Relaxed point defects in CsCuPdS5 (P21/m)

Each is one defect in a periodic cell, named by the atoms that it adds and removes. Nearby atoms may have rearranged, and its site needn't be the most stable one. Unless it was free, the lattice is the bulk crystal's, which may come from another functional.

One interstitial Cu atom (Cs8Cu9Pd8S40, charge -2, atomic moments summing to 0.7 μB), relaxed in r2SCAN+rVV10:
65
Lattice="-4.3568 6.8346 -8.7281 -4.3568 -6.8346 -8.7281 -12.2629 0 -0.0574" pbc="T T T"
S -16.637 0.107 -15.809
S -10.764 0.198 -15.335
S -14.336 -1.668 -14.181
S -8.179 -1.62 -14.227
Cs -14.237 1.755 -13.649
Cs -8.083 1.777 -13.541
Cs -17.361 -1.699 -12.66
Cs -11.181 -1.687 -12.488
S -17.255 1.717 -11.982
S -11.136 1.729 -11.964
S -14.951 -3.319 -10.516
S -14.97 -0.1 -10.487
S -8.767 -3.246 -10.411
S -8.799 -0.029 -10.404
S -14.977 3.482 -10.441
S -8.784 3.579 -10.345
S -13.691 -1.702 -10.071
S -13.54 4.946 -10.12
S -5.388 -5.202 -9.996
S -7.505 -1.625 -10.009
S -11.552 1.744 -9.976
S -11.496 -5.027 -9.93
S -5.425 1.727 -9.939
S -7.391 5.303 -9.893
Cu -13.76 -5.065 -9.832
Cu -7.683 -5.054 -9.678
Cu -13.871 1.684 -9.704
Cu -7.729 1.776 -9.653
Pd -5.43 6.302 -8.977
Pd -16.569 -3.502 -8.78
Pd -16.599 0.007 -8.776
Pd -10.512 -6.767 -8.68
Pd -10.41 -3.322 -8.699
Pd -10.461 0.058 -8.716
Pd -10.493 3.452 -8.715
Pd -4.396 3.476 -8.71
Cu -15.355 -6.547 -8.649
Cu -13.238 5.075 -7.85
Cu -13.193 -1.723 -7.845
Cu -7.037 -1.646 -7.769
S -15.521 -1.728 -7.561
S -13.791 -5.356 -7.532
S -9.339 -1.62 -7.465
S -13.43 1.701 -7.455
S -15.575 5.145 -7.539
Cu -7.238 5.163 -7.532
S -7.41 -4.955 -7.382
S -7.261 1.704 -7.397
S -9.497 5.161 -7.434
S -5.981 -3.48 -7.062
S -12.161 0.102 -7.068
S -12.021 -3.365 -7.021
S -5.943 0.136 -6.99
S -12.171 3.313 -7.036
S -6.043 3.352 -6.967
S -3.688 -1.657 -5.518
S -9.728 -1.577 -5.474
Cs -9.752 1.789 -4.948
Cs -3.637 1.786 -4.805
Cs -12.87 -1.681 -3.896
Cs -6.677 -1.657 -3.825
S -12.779 1.723 -3.318
S -6.658 1.772 -3.19
S -10.161 -0.16 -2.092
S -4.442 -0.035 -1.615

One interstitial Pd atom (Cs8Cu8Pd9S40, charge +2), loosely relaxed in r2SCAN+rVV10:
65
Lattice="-4.3568 6.8346 -8.7281 -4.3568 -6.8346 -8.7281 -12.2629 0 -0.0574" pbc="T T T"
S -16.468 0.047 -15.856
S -10.361 0.086 -15.823
S -14.257 -1.724 -14.278
S -8.097 -1.705 -14.275
Pd -17.303 2.344 -14
Cs -13.965 1.659 -13.661
Cs -8.228 1.688 -13.567
Cs -17.284 -1.795 -12.652
Cs -11.162 -1.726 -12.644
S -17.004 1.484 -11.958
S -11.072 1.69 -11.899
S -14.916 -0.115 -10.454
S -14.935 3.516 -10.494
S -14.897 -3.315 -10.445
S -8.807 -3.325 -10.432
S -8.841 -0.123 -10.426
S -8.854 3.507 -10.448
S -13.651 5.108 -10.077
S -11.491 -5.164 -9.99
S -5.369 -5.125 -9.995
S -13.637 -1.704 -10.037
S -7.552 -1.714 -10.016
S -5.429 1.723 -9.981
S -7.555 5.092 -10.041
S -11.553 1.695 -9.942
Cu -13.766 -5.133 -9.834
Cu -7.68 -5.134 -9.76
Cu -13.874 1.714 -9.701
Cu -7.759 1.696 -9.701
Pd -16.586 -3.416 -8.789
Pd -16.608 0.003 -8.78
Pd -16.604 3.444 -8.816
Pd -10.454 6.781 -8.777
Pd -10.41 -3.471 -8.719
Pd -10.479 -0.015 -8.725
Pd -10.474 3.4 -8.733
Cu -7.112 -1.697 -7.754
Cu -13.287 -1.63 -7.785
Cu -13.212 5.08 -7.842
Cu -7.095 5.109 -7.807
S -15.529 5.118 -7.562
S -13.443 -5.2 -7.51
S -7.264 -5.14 -7.517
S -15.575 -1.699 -7.533
S -9.414 -1.725 -7.47
S -13.431 1.718 -7.455
S -7.27 1.718 -7.48
S -9.394 5.096 -7.509
S -12.215 -3.446 -7.237
S -6.011 -3.522 -7.09
S -6.001 0.106 -7.056
S -5.985 3.32 -7.07
S -12.148 0.119 -7.047
S -12.127 3.299 -7.049
S -9.961 -1.769 -5.519
S -3.777 -1.715 -5.513
Cs -9.761 1.683 -4.938
Cs -3.661 1.71 -4.856
Cs -6.829 -1.71 -3.907
Cs -12.982 -1.527 -3.798
S -12.781 1.753 -3.283
S -6.724 1.706 -3.236
S -10.55 -0.101 -1.74
S -4.438 -0.12 -1.724
Pd -12.224 -0.009 -0.074

One interstitial Pd atom (Cs8Cu8Pd9S40, charge -2), loosely relaxed in r2SCAN+rVV10:
65
Lattice="-4.3568 6.8346 -8.7281 -4.3568 -6.8346 -8.7281 -12.2629 0 -0.0574" pbc="T T T"
S -10.422 0.04 -15.851
S -16.433 0.073 -15.949
S -8.124 -1.804 -14.194
S -14.2 -1.723 -14.228
Cs -8.494 1.46 -13.47
Cs -14.411 1.7 -13.549
S -17.718 2.241 -12.952
Cs -11.158 -1.737 -12.557
Cs -17.312 -1.245 -12.648
S -11.35 1.689 -11.875
S -8.705 -3.339 -10.569
S -14.951 -3.248 -10.414
S -8.78 -0.099 -10.363
S -8.818 3.413 -10.374
S -14.975 3.502 -10.417
S -14.968 -0.048 -10.341
S -11.509 -5.202 -10.113
S -7.481 -1.707 -10.059
S -7.508 4.993 -10.055
S -5.386 -5.089 -9.974
S -13.653 -1.657 -9.992
S -5.223 1.654 -10.003
S -13.666 5.103 -10.021
S -11.601 1.686 -9.869
Cu -13.807 -5.051 -9.761
Cu -7.492 1.67 -9.809
Cu -7.707 -5.162 -9.737
Cu -13.906 1.74 -9.556
Pd -10.393 -3.509 -8.864
Pd -16.6 -6.824 -8.793
Pd -10.392 6.782 -8.82
Pd -4.346 -3.419 -8.656
Pd -10.465 -0.035 -8.71
Pd -10.485 3.391 -8.691
Pd -4.348 3.395 -8.67
Pd -4.387 -0.033 -8.59
Cu -13.137 -1.709 -7.782
Cu -7.097 -1.743 -7.795
Cu -7.115 5.05 -7.803
Cu -13.247 5.107 -7.768
S -7.338 -5.164 -7.468
S -13.419 -5.088 -7.525
S -9.395 -1.772 -7.535
S -15.562 5.123 -7.502
S -9.397 5.096 -7.49
S -15.548 -1.735 -7.416
S -7.355 1.694 -7.441
S -13.397 1.693 -7.333
S -11.992 -3.561 -7.188
S -6.067 -3.547 -7
S -12.088 0.09 -6.981
S -6.091 0.079 -6.987
S -12.138 3.331 -6.976
S -6.036 3.263 -7.022
Pd -14.367 -3.384 -6.089
S -9.877 -1.756 -5.556
S -3.791 -1.717 -5.32
Cs -9.782 1.707 -4.853
Cs -3.645 1.669 -4.889
Cs -6.842 -1.745 -3.817
Cs -12.883 -1.441 -3.727
S -6.66 1.69 -3.37
S -12.834 1.962 -3.273
S -4.354 -0.174 -1.791
S -10.525 -0.065 -1.678

One interstitial Pd atom (Cs8Cu8Pd9S40, charge +1, atomic moments summing to 0.8 μB), loosely relaxed in r2SCAN+rVV10:
65
Lattice="-4.3568 6.8346 -8.7281 -4.3568 -6.8346 -8.7281 -12.2629 0 -0.0574" pbc="T T T"
S -16.465 0.05 -15.855
S -10.362 0.087 -15.82
S -14.262 -1.717 -14.274
S -8.121 -1.708 -14.259
Pd -17.353 2.298 -13.978
Cs -13.974 1.671 -13.671
Cs -8.233 1.68 -13.571
Cs -17.296 -1.768 -12.657
Cs -11.17 -1.729 -12.628
S -16.942 1.503 -11.925
S -11.076 1.691 -11.915
S -14.909 -3.315 -10.459
S -14.916 -0.126 -10.452
S -14.932 3.51 -10.482
S -8.798 -3.326 -10.448
S -8.844 -0.118 -10.426
S -8.853 3.509 -10.448
S -13.65 5.109 -10.072
S -11.496 -5.154 -10.013
S -5.37 -5.121 -10
S -13.632 -1.716 -10.031
S -7.547 -1.708 -10.02
S -11.554 1.691 -9.952
S -5.428 1.722 -9.962
S -7.553 5.095 -10.04
Cu -13.783 -5.132 -9.844
Cu -7.684 -5.134 -9.762
Cu -13.872 1.704 -9.705
Cu -7.753 1.702 -9.721
Pd -10.423 -3.456 -8.751
Pd -16.585 -3.415 -8.792
Pd -16.603 0.01 -8.765
Pd -16.598 3.432 -8.799
Pd -10.453 6.8 -8.779
Pd -10.484 -0.014 -8.722
Pd -10.481 3.401 -8.738
Cu -7.107 -1.702 -7.762
Cu -13.276 -1.647 -7.779
Cu -13.222 5.085 -7.831
Cu -7.096 5.109 -7.8
S -15.538 5.122 -7.551
S -13.441 -5.205 -7.532
S -7.269 -5.138 -7.514
S -15.566 -1.699 -7.531
S -9.412 -1.723 -7.483
S -13.424 1.711 -7.456
S -7.278 1.714 -7.483
S -9.401 5.102 -7.51
S -12.186 -3.46 -7.195
S -6.008 -3.523 -7.083
S -5.994 3.317 -7.061
S -12.144 0.112 -7.037
S -6.008 0.105 -7.047
S -12.133 3.304 -7.049
S -9.944 -1.75 -5.525
S -3.777 -1.717 -5.507
Cs -9.757 1.693 -4.933
Cs -3.655 1.71 -4.865
Cs -6.826 -1.713 -3.898
Cs -12.97 -1.548 -3.806
S -6.698 1.699 -3.26
S -12.779 1.757 -3.293
S -10.556 -0.106 -1.748
S -4.438 -0.115 -1.733
Pd -12.227 -0.002 -0.077

One interstitial Pd atom (Cs8Cu8Pd9S40, charge -1, atomic moments summing to 0.8 μB), loosely relaxed in r2SCAN+rVV10:
65
Lattice="-4.3568 6.8346 -8.7281 -4.3568 -6.8346 -8.7281 -12.2629 0 -0.0574" pbc="T T T"
S -10.428 0.036 -15.862
S -16.468 0.096 -15.87
S -8.13 -1.83 -14.21
S -14.243 -1.696 -14.246
Cs -8.508 1.425 -13.474
Cs -14.385 1.706 -13.525
S -17.727 2.192 -12.865
Cs -11.18 -1.749 -12.581
Cs -17.326 -1.303 -12.619
S -11.34 1.683 -11.864
S -8.713 -3.321 -10.561
S -14.954 -3.256 -10.418
S -8.803 -0.09 -10.365
S -8.835 3.425 -10.38
S -14.96 3.511 -10.423
S -14.965 -0.051 -10.345
S -11.488 -5.145 -10.092
S -7.495 -1.685 -10.06
S -7.546 5.026 -10.056
S -5.391 -5.088 -9.976
S -13.656 -1.662 -9.996
S -5.241 1.653 -10.008
S -13.659 5.115 -10.02
S -11.606 1.692 -9.863
Cu -13.785 -5.05 -9.799
Cu -7.513 1.68 -9.808
Cu -7.714 -5.152 -9.743
Cu -13.911 1.74 -9.557
Pd -10.383 -3.452 -8.867
Pd -4.351 -3.433 -8.66
Pd -10.476 -0.02 -8.702
Pd -10.499 3.407 -8.696
Pd -4.346 3.401 -8.694
Pd -4.369 -0.025 -8.597
Cu -13.125 -1.702 -7.789
Cu -7.084 -1.74 -7.805
Cu -7.13 5.048 -7.808
Cu -13.251 5.12 -7.763
S -13.363 -5.09 -7.562
S -7.341 -5.166 -7.473
S -9.38 -1.737 -7.531
S -15.57 5.117 -7.512
S -9.418 5.12 -7.497
S -15.542 -1.759 -7.437
S -7.337 1.685 -7.448
S -13.405 1.712 -7.335
S -11.949 -3.531 -7.178
S -6.064 -3.555 -7.021
S -12.105 0.106 -6.973
S -6.071 0.075 -6.997
S -12.14 3.342 -6.973
S -6.031 3.266 -7.041
Pd -14.29 -3.487 -6.059
S -9.882 -1.756 -5.561
S -3.708 -1.828 -5.347
Cs -3.643 1.63 -4.885
Cs -9.776 1.716 -4.875
Cs -6.826 -1.76 -3.852
Cs -12.859 -1.444 -3.71
S -6.662 1.669 -3.345
S -12.826 1.946 -3.27
S -4.419 -0.156 -1.748
S -10.52 -0.056 -1.679
Pd -12.243 0.008 -0.068
Pd -6.089 -0.02 -0.071

One interstitial S atom (Cs8Cu8Pd8S41, charge +2), loosely relaxed in r2SCAN+rVV10:
65
Lattice="-4.3568 6.8346 -8.7281 -4.3568 -6.8346 -8.7281 -12.2629 0 -0.0574" pbc="T T T"
Pd -8.707 0.019 -17.404
S -16.525 0.128 -15.902
S -10.414 0.11 -15.783
S -14.336 -1.685 -14.251
S -8.209 -1.679 -14.201
Cs -14.04 1.739 -13.673
Cs -8.243 1.757 -13.597
S -17.366 1.134 -13.25
Cs -17.384 -2.02 -12.574
Cs -11.245 -1.704 -12.566
S -11.107 1.719 -11.913
S -17.122 2.304 -11.705
S -14.95 -3.287 -10.452
S -8.81 -3.291 -10.437
S -15.011 -0.055 -10.438
S -8.865 -0.093 -10.433
S -8.857 3.532 -10.417
S -14.922 3.597 -10.368
S -11.516 -5.093 -10.02
S -5.402 -5.128 -9.956
S -7.566 -1.668 -10.003
S -13.723 -1.647 -10.05
S -11.573 1.718 -9.953
S -7.557 5.111 -9.996
S -13.644 5.189 -9.953
Cu -13.808 -5.076 -9.781
S -5.509 1.692 -9.787
Cu -7.722 -5.124 -9.747
Cu -13.885 1.739 -9.71
Cu -7.85 1.724 -9.587
Pd -10.448 -6.792 -8.758
Pd -10.484 -3.381 -8.772
Pd -4.358 -3.408 -8.722
Pd -10.502 0.015 -8.736
Pd -4.394 -0.036 -8.688
Pd -10.488 3.421 -8.717
Pd -4.379 3.466 -8.629
Cu -13.267 -1.676 -7.815
Cu -7.148 -1.677 -7.747
Cu -13.262 5.12 -7.713
Cu -7.147 5.115 -7.739
S -13.425 -5.09 -7.538
S -7.309 -5.114 -7.503
S -15.574 -1.712 -7.52
S -9.445 -1.688 -7.492
S -13.444 1.714 -7.455
S -9.447 5.149 -7.475
S -15.576 5.153 -7.47
S -7.313 1.715 -7.373
S -12.156 -3.483 -7.127
S -6.055 -3.5 -7.081
S -12.157 0.121 -7.066
S -6.036 0.101 -6.978
S -12.155 3.311 -7.04
S -6.044 3.341 -6.955
S -9.951 -1.706 -5.532
S -3.829 -1.709 -5.519
Cs -9.795 1.713 -4.891
Cs -3.663 1.721 -4.839
Cs -13 -1.497 -4.031
Cs -6.874 -1.707 -3.86
S -6.711 1.713 -3.258
S -12.778 1.66 -3.229
S -10.575 -0.074 -1.675
S -4.446 -0.112 -1.718

One interstitial S atom (Cs8Cu8Pd8S41, charge -2, atomic moments summing to 1.6 μB), loosely relaxed in r2SCAN+rVV10:
65
Lattice="-4.3568 6.8346 -8.7281 -4.3568 -6.8346 -8.7281 -12.2629 0 -0.0574" pbc="T T T"
Pd -14.859 0.018 -17.448
S -16.583 0.112 -15.813
S -10.573 0.105 -15.664
S -8.169 -1.752 -14.211
S -14.263 -1.673 -14.206
Cs -14.194 1.766 -13.699
Cs -8.057 1.821 -13.144
Cs -17.327 -1.707 -12.67
Cs -11.168 -1.677 -12.595
S -17.141 1.684 -12.022
S -11.182 1.733 -11.931
S -14.962 -3.317 -10.513
S -8.776 -3.266 -10.503
S -14.952 -0.117 -10.484
S -14.97 3.48 -10.459
S -8.875 -0.075 -10.39
S -8.869 3.532 -10.333
S -5.461 -5.125 -10.086
S -13.669 -1.724 -10.077
S -7.529 -1.636 -10.059
S -13.658 5.055 -10.078
S -11.491 -5.051 -9.975
S -5.449 1.672 -10.01
S -7.549 5.133 -10.007
Cu -13.769 -5.12 -9.94
S -11.604 1.722 -9.944
Cu -7.724 -5.098 -9.776
Cu -13.91 1.683 -9.678
Cu -7.761 1.714 -9.638
Pd -4.404 -3.405 -8.797
Pd -10.367 -3.306 -8.752
Pd -16.617 -0.007 -8.794
Pd -4.515 6.622 -8.835
Pd -10.501 0.041 -8.695
Pd -4.39 3.334 -8.713
Pd -10.538 3.447 -8.702
Cu -13.199 -1.742 -7.847
Cu -7.064 -1.682 -7.812
Cu -13.276 5.124 -7.811
Cu -7.136 5.111 -7.77
S -13.609 -5.116 -7.579
S -15.536 -1.716 -7.581
S -7.387 -5.081 -7.491
S -9.342 -1.612 -7.479
S -15.564 4.93 -7.503
S -9.465 5.132 -7.462
S -15.544 -5.622 -7.428
S -13.451 1.716 -7.426
S -7.3 1.667 -7.419
S -6.059 -3.517 -7.081
S -11.91 -3.339 -7.031
S -12.19 0.107 -7.046
S -5.979 0.094 -7.022
S -12.186 3.334 -7.027
S -6.053 3.306 -7.019
S -3.728 -1.714 -5.543
S -9.69 -1.564 -5.48
Cs -3.688 1.712 -4.87
Cs -9.782 1.773 -4.905
Cs -12.863 -1.724 -3.971
Cs -6.716 -1.681 -3.836
S -12.854 1.711 -3.398
S -6.657 1.758 -3.242
S -10.479 -0.141 -1.89
S -4.475 -0.088 -1.694

One interstitial S atom (Cs8Cu8Pd8S41, charge -4, atomic moments summing to 1.6 μB), relaxed in r2SCAN+rVV10:
65
Lattice="-4.3568 6.8346 -8.7281 -4.3568 -6.8346 -8.7281 -12.2629 0 -0.0574" pbc="T T T"
S -16.372 -0.016 -15.771
S -10.609 0.097 -15.688
S -14.058 -1.802 -14.198
S -8.097 -1.688 -14.206
Cs -14.22 1.718 -13.725
Cs -7.984 1.742 -13.166
Cs -17.208 -1.717 -12.701
Cs -11.106 -1.712 -12.573
S -17.159 1.703 -12.008
S -11.186 1.705 -11.972
S -14.88 -3.312 -10.535
S -8.799 -3.284 -10.479
S -14.945 -0.098 -10.465
S -14.947 3.504 -10.467
S -8.845 -0.08 -10.4
S -8.853 3.502 -10.386
S -5.504 -5.136 -10.193
S -13.642 -1.687 -10.082
S -7.507 -1.664 -10.081
S -13.638 5.085 -10.09
S -7.509 5.091 -10.079
S -11.611 1.711 -9.978
S -5.436 1.702 -9.983
S -11.507 -5.117 -9.864
Cu -13.779 -5.126 -9.78
Cu -7.734 -5.122 -9.807
Cu -13.901 1.705 -9.673
Cu -7.741 1.709 -9.634
Pd -4.522 6.641 -8.857
Pd -4.515 -3.253 -8.829
Pd -10.395 -3.33 -8.711
Pd -10.496 0.028 -8.721
Pd -4.361 0.021 -8.705
Pd -10.506 3.401 -8.718
Pd -4.372 3.392 -8.709
Pd -10.409 6.756 -8.717
Cu -7.075 5.097 -7.852
Cu -13.216 5.153 -7.852
Cu -13.21 -1.748 -7.848
Cu -7.073 -1.684 -7.85
S -15.826 -5.162 -7.563
S -7.481 -5.124 -7.502
S -15.513 -1.615 -7.51
S -9.361 -1.615 -7.48
S -15.521 5.025 -7.521
S -9.375 5.05 -7.478
S -13.856 -5.122 -7.409
S -13.429 1.707 -7.418
S -7.319 1.7 -7.4
S -12.167 0.094 -7.058
S -12.171 3.323 -7.052
S -6.232 -3.517 -6.976
S -11.984 -3.385 -7.027
S -6.026 0.095 -7.013
S -6.038 3.319 -7.01
S -3.722 -1.688 -5.461
S -9.677 -1.595 -5.47
Cs -3.738 1.729 -4.881
Cs -9.812 1.719 -4.841
Cs -12.839 -1.707 -3.975
Cs -6.74 -1.705 -3.848
S -12.955 1.704 -3.541
S -6.727 1.712 -3.163
S -10.504 -0.114 -1.82
S -4.444 -0.126 -1.75

One interstitial S atom (Cs8Cu8Pd8S41, charge +1, atomic moments summing to 0.7 μB), loosely relaxed in r2SCAN+rVV10:
65
Lattice="-4.3568 6.8346 -8.7281 -4.3568 -6.8346 -8.7281 -12.2629 0 -0.0574" pbc="T T T"
Pd -8.719 0.014 -17.408
S -16.499 0.134 -15.894
S -10.419 0.117 -15.772
S -14.327 -1.673 -14.268
S -8.187 -1.665 -14.182
Cs -14.089 1.738 -13.67
Cs -8.259 1.776 -13.625
S -17.389 1.093 -13.193
Cs -17.372 -2.033 -12.585
Cs -11.237 -1.697 -12.57
S -11.114 1.72 -11.93
S -17.124 2.302 -11.681
S -14.955 -3.298 -10.449
S -8.809 -3.286 -10.442
S -15.005 -0.062 -10.428
S -8.858 -0.088 -10.424
S -8.849 3.536 -10.409
S -14.925 3.589 -10.357
S -11.52 -5.105 -10.058
S -13.714 -1.663 -10.053
S -5.412 -5.134 -9.951
S -7.552 -1.666 -10.011
S -11.574 1.726 -9.963
S -7.533 5.115 -10.013
S -13.646 5.186 -9.953
Cu -13.822 -5.094 -9.789
S -5.507 1.706 -9.756
Cu -7.734 -5.116 -9.743
Cu -13.884 1.73 -9.701
Cu -7.836 1.724 -9.59
Pd -10.468 -6.803 -8.791
Pd -10.491 -3.396 -8.785
Pd -4.363 -3.41 -8.72
Pd -10.51 0.018 -8.74
Pd -4.386 -0.022 -8.676
Pd -10.508 3.433 -8.726
Pd -4.368 3.464 -8.607
Cu -13.258 -1.681 -7.815
Cu -7.141 -1.674 -7.75
Cu -13.259 5.133 -7.711
Cu -7.139 5.122 -7.743
S -13.431 -5.103 -7.551
S -7.326 -5.111 -7.49
S -15.576 -1.71 -7.511
S -9.446 -1.693 -7.506
S -15.572 5.16 -7.462
S -9.445 5.153 -7.5
S -13.437 1.721 -7.446
S -7.318 1.716 -7.356
S -12.157 -3.499 -7.128
S -6.059 -3.501 -7.073
S -12.155 0.119 -7.06
S -6.036 0.101 -6.964
S -12.153 3.324 -7.031
S -6.048 3.346 -6.943
S -9.938 -1.695 -5.538
S -3.837 -1.691 -5.503
Cs -9.788 1.725 -4.881
Cs -3.651 1.729 -4.853
Cs -13.003 -1.514 -4.056
Cs -6.871 -1.7 -3.843
S -6.677 1.722 -3.297
S -12.784 1.629 -3.228
S -10.593 -0.086 -1.688
S -4.439 -0.109 -1.73

One interstitial S atom (Cs8Cu8Pd8S41, charge -1, atomic moments summing to 0.7 μB), loosely relaxed in r2SCAN+rVV10:
65
Lattice="-4.3568 6.8346 -8.7281 -4.3568 -6.8346 -8.7281 -12.2629 0 -0.0574" pbc="T T T"
S -16.435 -0.003 -15.782
S -10.446 0.088 -15.802
S -8.132 -1.667 -14.288
S -14.189 -1.736 -14.198
Cs -14.178 1.721 -13.704
Cs -8.029 1.74 -13.059
Cs -17.298 -1.697 -12.672
Cs -11.129 -1.702 -12.594
S -17.106 1.705 -12.003
S -11.172 1.712 -11.924
S -14.947 -3.307 -10.524
S -8.806 -3.291 -10.468
S -14.97 -0.097 -10.486
S -14.974 3.508 -10.485
S -8.886 -0.091 -10.356
S -8.892 3.514 -10.338
S -5.457 -5.129 -10.069
S -13.684 -1.697 -10.083
S -13.686 5.107 -10.088
S -11.484 -5.116 -9.989
S -7.549 -1.664 -10.036
S -5.443 1.702 -10.002
S -7.552 5.087 -10.019
Cu -13.762 -5.127 -9.942
S -11.614 1.71 -9.944
Cu -7.743 -5.125 -9.776
Cu -13.918 1.707 -9.688
Cu -7.769 1.709 -9.618
Pd -4.433 -3.361 -8.816
Pd -10.419 -3.364 -8.73
Pd -10.531 0.014 -8.693
Pd -4.371 0.024 -8.729
Pd -10.542 3.413 -8.686
Pd -4.379 3.384 -8.727
Pd -10.446 6.793 -8.73
Cu -13.235 -1.715 -7.842
Cu -7.102 -1.689 -7.789
Cu -13.252 5.13 -7.845
Cu -7.126 5.088 -7.767
S -13.492 -5.12 -7.562
S -15.568 -1.676 -7.585
S -15.581 5.081 -7.588
S -7.346 -5.13 -7.509
S -9.397 -1.647 -7.467
S -9.424 5.083 -7.459
S -15.472 -5.188 -7.408
S -13.475 1.709 -7.433
S -7.284 1.698 -7.412
S -6.078 -3.519 -7.07
S -12.016 -3.373 -7.035
S -12.208 0.108 -7.031
S -6 0.093 -7.02
S -12.218 3.32 -7.028
S -6.01 3.311 -7.015
S -3.766 -1.733 -5.557
S -9.792 -1.646 -5.476
Cs -9.786 1.724 -4.911
Cs -3.692 1.716 -4.873
Cs -12.93 -1.724 -3.95
Cs -6.759 -1.71 -3.861
S -12.859 1.707 -3.366
S -6.654 1.714 -3.254
S -10.589 -0.116 -1.802
S -4.458 -0.126 -1.727
Pd -0.091 -0.076 -0.101

One interstitial S atom (Cs8Cu8Pd8S41, charge -3, atomic moments summing to 0.8 μB), loosely relaxed in r2SCAN+rVV10:
65
Lattice="-4.3568 6.8346 -8.7281 -4.3568 -6.8346 -8.7281 -12.2629 0 -0.0574" pbc="T T T"
S -16.386 -0.011 -15.799
S -10.521 0.07 -15.804
S -8.115 -1.682 -14.255
S -14.104 -1.766 -14.172
Cs -14.201 1.718 -13.739
Cs -7.985 1.732 -13.082
Cs -17.24 -1.688 -12.721
Cs -11.088 -1.692 -12.58
S -17.101 1.713 -12.003
S -11.178 1.709 -11.977
S -14.925 -3.323 -10.498
S -8.784 -3.283 -10.492
S -14.951 -0.102 -10.492
S -14.956 3.51 -10.486
S -8.864 -0.077 -10.375
S -8.869 3.505 -10.362
S -5.47 -5.126 -10.134
S -13.667 -1.703 -10.085
S -7.517 -1.649 -10.072
S -13.662 5.102 -10.085
S -7.519 5.076 -10.058
S -11.625 1.704 -9.989
S -5.435 1.705 -9.996
S -11.494 -5.117 -9.893
Cu -13.771 -5.124 -9.781
Cu -7.725 -5.113 -9.809
Cu -13.918 1.705 -9.681
Cu -7.755 1.711 -9.611
Pd -4.473 6.71 -8.856
Pd -4.483 -3.301 -8.839
Pd -10.386 -3.329 -8.726
Pd -10.519 0.039 -8.701
Pd -4.366 0.016 -8.727
Pd -10.531 3.378 -8.695
Pd -4.368 3.386 -8.724
Pd -10.405 6.759 -8.721
Cu -13.223 -1.739 -7.85
Cu -7.096 -1.674 -7.825
Cu -13.237 5.144 -7.848
Cu -7.141 5.07 -7.795
S -15.542 -1.659 -7.56
S -15.558 5.059 -7.564
S -7.412 -5.135 -7.525
S -9.377 -1.617 -7.475
S -9.41 5.047 -7.457
S -15.746 -5.157 -7.439
S -13.758 -5.117 -7.394
S -13.468 1.701 -7.427
S -7.293 1.7 -7.397
S -11.982 -3.387 -7.059
S -6.166 -3.512 -7.039
S -12.203 0.094 -7.045
S -6.011 0.089 -7.014
S -12.22 3.318 -7.035
S -6.016 3.317 -7.016
S -3.735 -1.72 -5.519
S -9.7 -1.625 -5.464
Cs -9.818 1.719 -4.875
Cs -3.744 1.714 -4.875
Cs -12.857 -1.713 -3.988
Cs -6.707 -1.711 -3.835
S -12.912 1.722 -3.459
S -6.722 1.719 -3.19
S -10.55 -0.1 -1.784
S -4.428 -0.123 -1.744

Cs in place of one Cu atom (Cs9Cu7Pd8S40, charge +2), loosely relaxed in r2SCAN+rVV10:
64
Lattice="-4.3568 6.8346 -8.7281 -4.3568 -6.8346 -8.7281 -12.2629 0 -0.0574" pbc="T T T"
S -16.507 0.12 -15.789
S -10.364 0.096 -15.829
S -14.309 -1.755 -14.377
S -7.976 -1.659 -14.27
Cs -14.179 1.701 -13.688
Cs -7.989 1.708 -13.489
Cs -11.235 -1.786 -12.797
Cs -17.27 -1.687 -12.608
S -11.168 1.704 -12.056
S -17.124 1.712 -11.918
S -9.111 -0.284 -10.716
S -9.116 3.698 -10.71
S -8.862 -3.404 -10.477
S -14.94 -3.322 -10.492
S -14.918 -0.146 -10.509
S -14.908 3.565 -10.516
S -7.706 -1.68 -10.206
S -7.713 5.096 -10.203
S -13.628 -1.746 -10.099
S -11.656 1.705 -10.106
S -13.621 5.166 -10.098
S -11.609 -5.126 -9.982
S -5.388 -5.12 -10
S -5.319 1.71 -9.897
Cu -13.927 1.71 -9.759
Cu -13.893 -5.126 -9.699
Cu -7.686 -5.123 -9.736
Pd -10.747 -0.184 -8.958
Pd -10.759 3.608 -8.961
Pd -16.576 -6.802 -8.798
Pd -10.52 -6.798 -8.777
Pd -10.504 -3.466 -8.775
Pd -16.58 -3.448 -8.79
Pd -16.46 0.01 -8.759
Pd -16.447 3.401 -8.765
Cs -8.379 1.708 -8.309
Cu -7.19 -1.762 -7.933
Cu -13.193 5.146 -7.856
Cu -7.199 5.186 -7.935
Cu -13.194 -1.74 -7.848
S -15.47 -1.787 -7.551
S -9.486 -1.723 -7.612
S -9.489 5.139 -7.611
S -15.463 5.201 -7.563
S -13.448 -5.133 -7.458
S -7.285 -5.128 -7.498
S -13.476 1.708 -7.527
S -12.146 -3.544 -7.065
S -6.011 -3.51 -7.096
S -5.869 -0.067 -7.097
S -12.191 0.111 -7.111
S -12.189 3.301 -7.107
S -5.861 3.499 -7.121
S -6.272 1.725 -6.126
S -9.959 -1.678 -5.651
S -3.646 -1.761 -5.532
Cs -9.817 1.701 -4.84
Cs -3.355 1.7 -4.723
Cs -6.896 -1.643 -4.064
Cs -12.916 -1.726 -3.891
S -12.701 1.711 -3.253
S -6.771 1.706 -3.211
S -10.577 -0.095 -1.765
S -4.51 -0.015 -1.742
